Relaxed structures: GaAs0.8125Sb0.1875/GaAs on GaAs0.8125Sb0.1875(001)

Each layer is strained to the substrate's lattice, and an alloy is one quasirandom cell.

A superlattice of the two layers (As44Ga48Sb4), relaxed in r2SCAN:
96
Lattice="8.1133 0 0 0 8.1133 0 0 0 33.9392" pbc="T T T"
Ga 0 0.027 0.727
Ga 0 4.029 0.727
Ga 4.057 0.001 0.755
Ga 4.057 4.056 0.755
As 2.016 0.021 2.139
As 6.098 0.021 2.139
As 2.016 4.036 2.139
As 6.098 4.036 2.139
Ga 1.949 6.085 3.492
Ga 6.164 6.085 3.492
Ga 2.034 2.028 3.581
Ga 6.08 2.028 3.581
As 0 2.028 4.964
As 4.057 2.028 5.018
As 0 6.085 4.956
Sb 4.057 6.085 5.004
Ga 0 0.003 6.359
Ga 0 4.054 6.359
Ga 4.057 0.084 6.508
Ga 4.057 3.973 6.508
As 1.974 0.015 7.832
As 6.139 0.015 7.832
As 1.974 4.042 7.832
As 6.139 4.042 7.832
Ga 1.921 2.028 9.241
Ga 6.193 2.028 9.241
Ga 1.937 6.085 9.223
Ga 6.176 6.085 9.223
As 0 2.028 10.727
Sb 4.057 2.028 10.735
As 0 6.085 10.724
Sb 4.057 6.085 10.736
Ga 0 0.015 12.136
Ga 0 4.042 12.136
Ga 4.057 0 12.334
Ga 4.057 4.057 12.334
As 1.971 0.015 13.631
As 6.143 0.015 13.631
As 1.971 4.041 13.631
As 6.143 4.041 13.631
Ga 1.913 6.085 14.994
Ga 6.201 6.085 14.994
Ga 1.996 2.028 15.068
Ga 6.117 2.028 15.068
As 0 2.028 16.502
As 4.057 2.028 16.452
As 0 6.085 16.503
Sb 4.057 6.085 16.452
Ga 0 0.006 17.902
Ga 4.057 0.09 17.947
Ga 4.057 3.967 17.947
Ga 0 4.051 17.902
As 2.018 0.02 19.322
As 6.095 0.02 19.322
As 2.018 4.037 19.322
As 6.095 4.037 19.322
Ga 2.009 2.028 20.738
Ga 6.105 2.028 20.738
Ga 2.033 6.085 20.7
Ga 6.08 6.085 20.7
As 0 2.028 22.145
As 4.057 2.028 22.111
As 0 6.085 22.098
As 4.057 6.085 22.104
Ga 0 4.066 23.515
Ga 4.057 4.058 23.506
Ga 0 8.104 23.515
Ga 4.057 8.112 23.506
As 2.03 4.06 24.907
As 6.083 4.06 24.907
As 2.03 8.11 24.907
As 6.083 8.11 24.907
Ga 2.028 2.028 26.301
Ga 6.085 2.028 26.301
Ga 2.03 6.085 26.306
Ga 6.084 6.085 26.306
As 0 2.028 27.701
As 4.057 2.028 27.699
As 0 6.085 27.702
As 4.057 6.085 27.699
Ga 0 -0.001 29.1
Ga 0 4.057 29.1
Ga 4.057 4.06 29.094
Ga 4.057 8.11 29.094
As 2.032 4.06 30.493
As 6.082 4.06 30.493
As 2.032 8.11 30.493
As 6.082 8.11 30.493
Ga 2.04 2.028 31.88
Ga 6.074 2.028 31.88
Ga 2.028 6.085 31.897
Ga 6.085 6.085 31.897
As 0 2.028 33.25
As 4.057 2.028 33.293
As 0 6.085 33.3
As 4.057 6.085 33.298
